Tetragonal Sc3SiO from first principles

Sc3SiO was modelled from Sc3SiN (P4/mbm; itself a constructed crystal) by replacing N by O.

Our DFT code relaxed the cell in r2SCAN, with our DFT code's soft PAW datasets, plane waves to 500 eV, Gaussian smearing of 0.1 eV. A copy was also relaxed with the hybrid HSE06 (our DFT code) and PBEsol (our DFT code).

Computing times, on virtual CPUs of a shared AMD EPYC server
Method | k-points | One run
r2SCAN (our DFT code) | 6×6×8 | 47 s on 1 CPU
r2SCAN (GPAW) | 6×6×8 | not given
PBEsol (our DFT code) | 6×6×8 | 26 s on 1 CPU
MS-B86bl (VASP) | 6×6×8 | not given
r2SCAN+rVV10 (our DFT code) | 6×6×8 | 60 s on 2 CPUs
HSE06 (our DFT code) | 6×6×8 | 57 s on 6 CPUs
One run is the wall time to compute the 10-atom cell from scratch, at fixed geometry with those k-points, plus any analysis of its bands, orbitals and charges, which differs between methods.

A machine-learned potential finds that this structure, once disturbed, distorts and gains at least 5 meV per atom. HSE06 tends to make a metal's bands too wide and its moments too large, so a GGA is often nearer to measurement. The density of states is a broadened average over interpolated bands, and can be 20% or more from the value at the Fermi level itself.

data_Sc3SiO
_symmetry_space_group_name_H-M 'P4/mbm'
_symmetry_Int_Tables_number 127
_cell_length_a 5.946
_cell_length_b 5.946
_cell_length_c 4.534
_cell_angle_alpha 90
_cell_angle_beta 90
_cell_angle_gamma 90
loop_
_atom_site_label
_atom_site_fract_x
_atom_site_fract_y
_atom_site_fract_z
O1 0 0 0.5
Si1 0 0.5 0
Sc1 0 0 0
Sc2 0.3126 0.1874 0.5

At 0 K, PBEsol finds no imaginary vibration at the zone centre, though the machine-learned potential MACE-MPA-0 finds it unstable, with imaginary vibration in a supercell of 80 atoms (down to 39i cm⁻¹).

Property | Method and value
Formation energy (eV/atom) | r2SCAN gives −1.682, HSE06 gives −1.605, PBEsol gives −1.649
Volume per atom (Å³) | r2SCAN gives 16.03, HSE06 gives 15.97, PBEsol gives 15.63
Bulk modulus (GPa) | PBEsol gives 121
Density of states within 0.4 eV of E_F (states/eV per atom) | r2SCAN gives 0.57, HSE06 gives 0.36, PBEsol gives 0.64
Shear modulus (GPa) | PBEsol gives 69
Debye temperature from elasticity (K) | PBEsol gives 563

It has no band gap in r2SCAN, and the states at the Fermi level are mainly Sc d. It has none in HSE06 either.